Relaxed surfaces of PbTe4Hf12Be4Si8 (C2/m)

Miller indices refer to the conventional cell with roughly a = 7.4 Å, b = 7.4 Å, c = 20.0 Å, beta = 97.7°. A slab's termination, or an adsorbate's site, needn't be the most stable one. Unless it was free, the lattice is the bulk crystal's, which may come from another functional.

A (22-1) slab (16 Be, 48 Hf, 4 Pb, 32 Si and 16 Te atoms), relaxed in r2SCAN+rVV10 with the first 50 atoms held:
116
Lattice="5.2299 0 0 1.6021 39.7148 0 0 0 24.4907" pbc="T T F"
Hf 0.639 1.569 10.227
Hf 1.439 21.426 10.228
Si 3.254 0.896 10.255
Si 4.054 20.755 10.255
Hf 4.065 13.77 10.549
Be 1.438 14.605 10.51
Hf 4.861 33.614 10.544
Be 2.247 34.462 10.503
Te 1.475 12.213 10.616
Te 2.255 32.072 10.636
Pb 4.305 10.088 10.939
Te 2.726 27.819 11.242
Hf 4.544 6.406 11.329
Te 1.905 7.962 11.262
Hf 5.35 26.276 11.334
Be 1.941 5.571 11.367
Be 2.735 25.428 11.375
Si 5.356 19.28 11.623
Hf 3.542 38.464 11.65
Si 6.157 39.135 11.623
Hf 5.357 16.58 11.734
Hf 2.74 18.607 11.651
Hf 6.16 36.436 11.736
Si 2.742 15.86 11.765
Si 3.545 35.718 11.763
Si 3.238 4.421 12.727
Si 4.041 24.278 12.726
Hf 3.241 1.675 12.841
Hf 0.623 3.703 12.755
Hf 4.043 21.532 12.84
Hf 1.426 23.558 12.757
Si 0.626 1.003 12.867
Si 1.427 20.859 12.868
Be 4.049 14.71 13.116
Be 4.842 34.568 13.123
Te 4.057 12.32 13.249
Hf 1.433 13.863 13.157
Te 4.878 32.177 13.229
Hf 2.239 33.733 13.162
Pb 2.479 30.051 13.552
Hf 1.922 6.525 13.946
Te 4.528 8.067 13.854
Hf 2.718 26.369 13.942
Te 5.309 27.925 13.875
Be 4.536 5.677 13.988
Be 5.345 25.534 13.98
Si 2.729 19.384 14.236
Si 3.53 39.243 14.236
Hf 5.344 18.713 14.263
Hf 6.144 38.57 14.264
Pb 1.577 25.67 6.082
Si 3.278 4.179 7.399
Si 4.079 23.95 7.37
Si 0.614 0.807 7.493
Si 1.392 20.578 7.506
Te 4.977 32.265 7.582
Hf 3.292 1.503 7.738
Hf 0.718 3.453 7.667
Te 4.16 12.343 7.667
Hf 4.077 21.293 7.71
Hf 1.503 23.203 7.682
Be 3.986 14.652 7.863
Be 4.793 34.559 7.852
Hf 1.581 13.708 8.168
Hf 2.403 33.591 8.153
Te 4.613 7.816 8.5
Be 5.413 25.285 8.614
Te 5.373 27.665 8.616
Be 4.595 5.446 8.669
Hf 1.991 6.213 8.822
Si 2.78 19.105 8.799
Hf 2.819 26.086 8.821
Si 3.591 38.991 8.77
Si 5.421 15.844 8.987
Si 6.237 35.719 8.986
Hf 5.398 18.575 9.086
Hf 6.209 38.464 9.072
Hf 2.793 16.444 9.212
Hf 3.608 36.329 9.214
Si 0.624 4.319 10.143
Hf 4.055 23.451 10.132
Si 1.422 24.172 10.139
Hf 3.247 3.594 10.156
Si 6.159 35.819 14.348
Hf 3.536 36.545 14.334
Si 5.362 15.967 14.352
Hf 2.728 16.688 14.359
Hf 3.175 3.81 15.277
Hf 3.99 23.695 15.278
Hf 0.574 1.675 15.419
Hf 1.385 21.563 15.405
Si 0.546 4.419 15.504
Si 1.362 24.295 15.503
Si 3.193 1.148 15.721
Hf 3.964 14.053 15.67
Si 4.003 21.034 15.692
Hf 4.792 33.926 15.669
Be 2.188 34.693 15.822
Te 1.411 12.474 15.874
Be 1.371 14.854 15.876
Te 2.17 32.323 15.991
Hf 4.381 6.548 16.338
Hf 5.202 26.431 16.323
Be 1.99 5.58 16.638
Be 2.797 25.487 16.627
Hf 5.28 16.935 16.808
Hf 2.706 18.846 16.78
Te 2.623 27.796 16.823
Hf 6.065 36.686 16.824
Hf 3.491 38.636 16.753
Te 1.806 7.874 16.909
Si 5.391 19.561 16.985
Si 6.17 39.332 16.997
Si 2.705 16.189 17.12
Si 3.505 35.96 17.092
Pb 5.206 14.469 18.409

A (22-3) slab (20 Be, 60 Hf, 5 Pb, 40 Si and 20 Te atoms), relaxed in r2SCAN+rVV10 with the first 59 atoms held:
145
Lattice="5.2299 0 0 1.5534 41.4771 0 0 0 28.6988" pbc="T T F"
Pb 4.28 12.272 11.847
Si 0.613 6.477 12.502
Si 1.388 27.216 12.504
Si 1.928 1.362 12.694
Hf 3.228 5.788 12.713
Te 1.881 10.296 12.695
Si 2.704 22.099 12.695
Hf 4.003 26.528 12.711
Te 2.677 31.029 12.676
Be 4.024 17.294 12.789
Be 4.793 38.034 12.796
Hf 4.542 0.717 12.891
Hf 5.32 21.456 12.89
Hf 1.409 16.484 13.042
Hf 2.19 37.236 13.043
Hf 4.52 8.807 13.152
Hf 5.301 29.559 13.153
Hf 0.615 3.848 13.304
Hf 1.39 24.587 13.305
Be 1.917 8.008 13.4
Be 2.686 28.749 13.407
Si 3.229 3.204 13.501
Te 4.033 15.014 13.52
Hf 2.707 19.514 13.484
Si 4.006 23.944 13.5
Te 4.83 35.747 13.501
Hf 3.482 40.254 13.482
Si 5.323 18.827 13.692
Si 6.098 39.566 13.693
Pb 2.43 33.771 14.349
Si 3.214 7.238 15.005
Si 3.992 27.976 15.004
Si 4.531 2.121 15.197
Hf 0.599 6.551 15.213
Te 4.504 11.051 15.177
Si 5.307 22.861 15.196
Hf 1.377 27.288 15.215
Te 5.26 31.795 15.197
Be 1.39 18.057 15.298
Be 2.174 38.793 15.29
Hf 1.916 1.478 15.392
Hf 2.692 22.217 15.393
Hf 4.016 17.258 15.545
Hf 4.788 37.983 15.544
Hf 1.898 9.581 15.655
Hf 2.669 30.306 15.654
Hf 3.217 4.609 15.807
Hf 3.994 25.348 15.806
Be 4.512 8.771 15.909
Be 5.296 29.508 15.901
Si 0.602 3.966 16.002
Te 1.426 15.769 16.002
Hf 5.308 20.277 15.984
Si 1.379 24.703 16.003
Te 2.182 36.513 16.022
Hf 6.087 41.014 15.986
Si 2.694 19.588 16.195
Si 3.472 40.326 16.194
Pb 4.256 13.793 16.85
Te 2.796 29.231 7.288
Si 1.438 25.557 7.402
Si 2.667 20.518 7.573
Hf 4.11 24.969 7.834
Hf 5.349 19.96 8.042
Hf 5.375 27.862 8.225
Si 4.048 22.384 8.281
Be 2.75 27.106 8.328
Hf 1.436 23.015 8.392
Si 5.341 17.328 8.573
Hf 2.777 18.088 8.592
Pb 2.713 31.631 9.09
Si 3.258 5.635 9.908
Si 4.008 26.427 10.028
Si 4.501 0.55 10.063
Te 4.589 9.454 10.056
Te 5.327 30.237 10.143
Be 1.426 16.542 10.185
Si 5.282 21.376 10.222
Hf 1.392 25.735 10.205
Be 2.106 37.408 10.226
Hf 0.704 5.024 10.327
Hf 2.685 20.706 10.389
Hf 1.949 0.01 10.487
Hf 2.7 28.767 10.548
Hf 4.053 15.869 10.561
Te 2.287 35.116 10.635
Si 0.639 2.416 10.764
Be 4.574 7.197 10.808
Hf 1.974 7.973 10.767
Te 1.465 14.282 10.843
Hf 4.013 23.813 10.799
Hf 4.93 36.581 10.757
Hf 3.265 3.044 10.873
Be 5.312 27.959 10.896
Hf 5.31 18.775 10.989
Si 1.398 23.185 11.024
Si 3.539 38.842 11.016
Hf 6.139 39.505 11.064
Si 2.688 18.084 11.226
Si 1.372 28.711 17.474
Hf 3.179 7.307 17.641
Si 0.55 7.971 17.673
Si 2.692 23.604 17.671
Hf 3.995 28.023 17.718
Hf 4.499 2.352 17.826
Be 4.01 18.818 17.796
Te 2.661 32.57 17.801
Be 4.814 39.624 17.77
Si 1.891 2.935 17.945
Hf 5.31 22.984 17.897
Hf 4.391 10.238 17.975
Hf 1.388 18.013 18.118
Hf 2.144 38.832 18.117
Hf 0.575 5.337 18.204
Te 1.809 11.679 18.16
Hf 1.393 26.082 18.31
Hf 5.283 31.015 18.254
Hf 1.869 0.286 18.404
Be 2.695 30.217 18.39
Be 1.994 9.384 18.504
Hf 2.694 21.044 18.491
Si 4.026 25.418 18.477
Si 3.253 4.798 18.64
Te 3.989 16.551 18.571
Te 4.766 37.319 18.579
Si 5.318 20.353 18.679
Si 6.021 41.295 18.815
Pb 2.218 35.918 19.643
Hf 1.321 28.735 20.115
Si 3.916 29.39 20.17
Hf 2.669 23.777 20.301
Hf 4.628 39.62 20.324
Be 2.21 40.533 20.256
Be 1.337 19.671 20.427
Si 5.293 24.394 20.417
Hf 3.954 18.902 20.465
Hf 2.503 31.623 20.524
Hf 3.977 26.767 20.701
Te 5.14 33.042 20.832
Hf 5.22 21.815 20.874
Te 1.321 17.441 21.111
Si 1.428 26.24 21.129
Be 5.355 30.745 21.069
Si 2.664 21.23 21.292
Te 2.043 38.488 21.396

A (20-1) slab (12 Be, 36 Hf, 3 Pb, 24 Si and 12 Te atoms), relaxed in r2SCAN+rVV10:
87
Lattice="7.4135 0 0 -3.7067 19.8736 0 0 0 25.1685" pbc="T T F"
Te 1.946 7.286 7.257
Te 5.468 7.286 7.257
Be 1.777 4.983 7.525
Be 5.637 4.983 7.525
Si 0 0.391 7.835
Si 3.707 0.416 7.832
Hf 0 3.141 7.882
Hf 3.707 3.191 7.868
Si -1.856 15.561 8.184
Si 1.856 15.561 8.184
Hf -1.854 18.298 8.213
Hf 1.854 18.298 8.213
Pb 0 9.202 8.496
Hf 0 13.717 8.565
Hf 3.707 13.698 8.599
Hf 0 6.112 9.334
Hf 3.707 6.142 9.338
Si 1.862 4.087 9.546
Si 5.551 4.087 9.546
Hf 1.853 1.334 9.699
Hf 5.56 1.334 9.699
Si 0 19.049 9.883
Si 3.707 19.043 9.891
Te -1.851 12.066 10.136
Te 1.851 12.066 10.136
Hf 0 16.367 10.07
Hf 3.707 16.369 10.072
Be -1.851 14.497 10.195
Be 1.851 14.497 10.195
Te 1.822 7.805 11.162
Te 5.592 7.805 11.162
Be 1.863 5.426 11.283
Be 5.55 5.426 11.283
Hf 0 3.507 11.419
Hf 3.707 3.499 11.428
Si 0 0.816 11.61
Si 3.707 0.813 11.609
Hf -1.853 18.502 11.765
Hf 1.853 18.502 11.765
Hf 0 13.719 12.041
Hf 3.707 13.711 12.027
Si -1.852 15.758 11.972
Si 1.852 15.758 11.972
Pb 3.707 10.042 12.584
Hf 0 6.365 13.128
Hf 3.707 6.374 13.142
Si 1.852 4.326 13.197
Si 5.562 4.326 13.197
Hf 1.853 1.583 13.403
Hf 5.561 1.583 13.403
Si 0 19.269 13.559
Si 3.707 19.271 13.56
Hf 0 16.577 13.75
Hf 3.707 16.586 13.74
Be -1.863 14.658 13.885
Be 1.863 14.658 13.885
Te -1.822 12.279 14.007
Te 1.822 12.279 14.007
Be 1.851 5.588 14.974
Be 5.562 5.588 14.974
Te 1.851 8.018 15.032
Te 5.563 8.018 15.032
Hf 0 3.717 15.099
Hf 3.707 3.716 15.096
Si 0 1.035 15.285
Si 3.707 1.041 15.278
Hf -1.853 18.751 15.47
Hf 1.853 18.751 15.47
Si -1.862 15.997 15.623
Si 1.862 15.997 15.623
Hf 3.707 13.943 15.831
Hf 0 13.972 15.835
Hf 0 6.368 16.603
Hf 3.707 6.386 16.57
Pb 0 10.882 16.672
Hf 1.854 1.786 16.956
Hf 5.559 1.786 16.956
Si 1.856 4.524 16.984
Si 5.557 4.524 16.984
Hf 0 16.943 17.286
Hf 3.707 16.894 17.301
Si 0 19.694 17.334
Si 3.707 19.668 17.337
Be -1.777 15.102 17.643
Be 1.777 15.102 17.643
Te -1.946 12.798 17.911
Te 1.946 12.798 17.911

A (112) slab (12 Be, 36 Hf, 3 Pb, 24 Si and 12 Te atoms), relaxed in r2SCAN+rVV10 with the first 49 atoms held:
87
Lattice="5.2299 0 0 -1.753 23.3285 0 0 0 30.9465" pbc="T T F"
Hf 4.591 0.496 11.937
Te 1.548 16.357 11.948
Si 0.675 3.058 11.984
Si 1.976 1.07 12.292
Hf 3.29 3.629 12.338
Te -0.629 11.108 12.309
Si 0.215 20.111 12.717
Hf -1.092 17.684 12.764
Hf 2.829 20.722 13.096
Be 1.511 18.397 13.2
Be 1.99 7.682 13.299
Hf 0.672 5.358 13.402
Hf 4.593 8.395 13.735
Si 3.287 5.968 13.782
Si 3.278 1.681 14.207
Te -1.1 14.971 14.189
Hf 0.212 22.45 14.161
Si 2.826 23.021 14.515
Hf 0.663 2.254 14.561
Te 1.954 9.722 14.55
Si 2.816 18.735 14.942
Hf 1.506 16.3 14.977
Hf 0.2 19.349 15.32
Be -1.108 17.026 15.417
Be 4.585 6.303 15.529
Pb -0.876 11.664 15.473
Hf 3.277 3.98 15.627
Si 0.661 4.593 16.004
Hf 1.971 7.028 15.97
Si 0.651 0.307 16.432
Te 1.523 13.606 16.396
Hf 2.814 21.074 16.386
Si 0.199 21.648 16.74
Hf 3.265 0.878 16.786
Te 4.577 8.358 16.757
Hf -1.116 14.933 17.212
Si 0.19 17.361 17.165
Hf 2.805 17.971 17.544
Be 1.487 15.646 17.648
Be 1.966 4.931 17.747
Hf 0.648 2.607 17.851
Si 3.262 3.217 18.23
Hf 4.569 5.644 18.183
Te 4.106 12.22 18.637
Hf 0.187 19.699 18.609
Si 1.501 22.259 18.655
Te 1.929 6.972 18.998
Si 2.802 20.271 18.963
Hf -1.114 22.832 19.009
Te 1.609 19.339 7.397
Si 0.266 23.043 8.217
Hf -1.019 20.586 8.401
Be 1.595 21.313 8.636
Hf 4.695 0.172 8.782
Te -1.063 17.824 9.595
Si 3.24 4.552 9.669
Hf 2.013 1.938 9.808
Si 4.618 2.568 9.864
Hf 0.688 4.964 10.217
Hf 1.533 19.109 10.435
Si 2.837 21.497 10.503
Pb -1.052 15.024 10.949
Hf 0.231 22.117 10.866
Be -1.094 19.779 10.969
Be 4.517 9.042 11.071
Hf 3.318 6.751 11.249
Si 0.712 7.396 11.372
Hf 2.077 9.648 11.73
Hf 1.4 13.681 19.216
Si 2.765 15.932 19.575
Hf 0.159 16.578 19.698
Be -1.04 14.286 19.875
Be 4.571 3.549 19.977
Pb 4.529 8.305 19.998
Hf 3.246 1.211 20.081
Si 0.64 1.832 20.443
Hf 1.944 4.22 20.511
Hf 2.789 18.365 20.73
Si -1.141 20.76 21.083
Hf 1.464 21.391 21.139
Si 0.237 18.776 21.278
Te 4.54 5.505 21.352
Hf -1.218 23.156 22.165
Be 1.882 2.015 22.31
Hf 4.496 2.743 22.545
Si 3.211 0.285 22.73
Te 1.868 3.989 23.549

A (112) slab (20 Be, 60 Hf, 5 Pb, 40 Si and 20 Te atoms), relaxed in r2SCAN+rVV10 with the first 49 atoms held:
145
Lattice="5.2299 0 0 -1.753 23.3285 0 0 0 39.8427" pbc="T T F"
Si 0.651 0.307 16.432
Te 1.523 13.606 16.396
Hf 2.814 21.074 16.386
Si 0.199 21.648 16.74
Hf 3.265 0.878 16.786
Te 4.577 8.358 16.757
Hf -1.116 14.933 17.212
Si 0.19 17.361 17.165
Hf 2.805 17.971 17.544
Be 1.487 15.646 17.648
Be 1.966 4.931 17.747
Hf 0.648 2.607 17.851
Si 3.262 3.217 18.23
Hf 4.569 5.644 18.183
Te 4.106 12.22 18.637
Hf 0.187 19.699 18.609
Si 1.501 22.259 18.655
Te 1.929 6.972 18.998
Si 2.802 20.271 18.963
Hf -1.114 22.832 19.009
Hf 1.482 13.549 19.425
Si 2.791 15.984 19.39
Hf 0.176 16.598 19.768
Pb 4.329 8.914 19.921
Be 4.097 14.275 19.865
Be 4.561 3.552 19.977
Hf 3.252 1.229 20.075
Hf 1.946 4.278 20.418
Si 0.637 1.843 20.452
Te 1.499 10.855 20.844
Hf 2.789 18.324 20.834
Si -1.127 20.885 20.88
Te 4.552 5.607 21.205
Si 0.175 18.897 21.188
Hf 1.488 21.456 21.234
Si 0.166 14.61 21.613
Hf 4.09 12.183 21.66
Hf 2.78 15.22 21.992
Be 1.463 12.896 22.096
Be 1.941 2.181 22.195
Hf -1.13 23.185 22.299
Hf 4.544 2.894 22.631
Si 3.238 0.466 22.678
Te 4.081 9.469 23.085
Hf 0.163 16.949 23.057
Si 1.476 19.508 23.103
Te 1.905 4.221 23.447
Si 2.778 17.52 23.411
Hf -1.138 20.081 23.457
Te 1.592 19.345 7.395
Si 0.246 23.037 8.217
Hf -1.041 20.588 8.405
Be 1.571 21.31 8.648
Hf 4.674 0.161 8.777
Te -1.073 17.829 9.588
Si 3.212 4.499 9.658
Hf 1.979 1.908 9.834
Si 4.583 2.531 9.877
Hf 0.664 4.896 10.214
Hf 1.518 19.113 10.433
Si 2.819 21.506 10.514
Be 4.53 8.904 10.947
Hf 0.213 22.125 10.874
Pb -1.094 15.008 10.956
Be -1.107 19.792 10.964
Hf 3.309 6.665 11.248
Si 0.712 7.305 11.354
Hf 2.107 9.541 11.621
Te -0.54 11.089 11.815
Hf 4.571 0.519 11.948
Te 1.52 16.391 11.927
Si 0.619 3.013 12.019
Si 1.956 1.057 12.331
Hf 3.252 3.613 12.342
Hf -1.099 17.689 12.706
Si 0.213 20.119 12.707
Hf 2.827 20.736 13.114
Be 1.517 18.419 13.182
Be 1.937 7.602 13.284
Hf 0.66 5.335 13.407
Hf 4.582 8.394 13.645
Si 3.278 5.936 13.803
Si 3.269 1.688 14.22
Te -1.108 14.945 14.194
Hf 0.204 22.443 14.176
Te 1.96 9.712 14.487
Si 2.821 23.025 14.519
Hf 0.656 2.261 14.591
Si 2.82 18.731 14.933
Pb -0.774 11.447 15.003
Hf 1.504 16.292 14.976
Hf 0.206 19.35 15.318
Be -1.101 17.022 15.397
Be 4.588 6.309 15.529
Hf 3.268 3.981 15.638
Si 0.657 4.597 16.011
Hf 1.971 7.022 15.966
Si 2.771 13.23 23.832
Hf 1.457 10.805 23.876
Hf 0.16 13.846 24.204
Be 4.07 11.518 24.314
Be 4.53 0.805 24.446
Hf 1.469 21.805 24.525
Pb 4.202 6.381 24.839
Hf 1.924 1.535 24.867
Si -1.145 22.425 24.91
Hf 2.772 15.566 25.251
Si -1.146 18.13 25.323
Te 1.469 8.115 25.356
Te 4.536 2.882 25.648
Si 0.159 16.139 25.622
Hf 1.472 18.713 25.667
Si 0.15 11.891 26.04
Hf 4.076 9.433 26.198
Hf 2.768 12.492 26.436
Be 1.491 10.225 26.558
Hf -1.151 20.419 26.729
Be 0.158 22.736 26.661
Hf 4.527 0.138 27.137
Si 1.462 21.037 27.136
Hf 0.176 14.214 27.5
Si 1.472 16.77 27.512
Si 2.809 14.814 27.824
Te 1.908 1.436 27.916
Hf -1.143 17.308 27.895
Te 3.969 6.738 28.028
Hf 1.321 8.286 28.222
Si 2.716 10.522 28.489
Hf 0.119 11.162 28.594
Pb 4.522 2.819 28.887
Be 4.128 8.923 28.895
Be 2.782 21.364 28.879
Hf 1.462 19.031 28.969
Si -1.144 19.65 29.328
Hf 0.157 22.042 29.41
Hf 2.764 12.931 29.628
Si 4.075 15.296 29.966
Hf 1.449 15.919 30.009
Si 0.216 13.328 30.184
Te 4.501 -0.002 30.255
Hf -1.246 17.666 31.066
Be 0.104 19.846 31.195
Hf 2.716 20.568 31.438
Si 1.429 18.118 31.625
Te 0.083 21.81 32.448
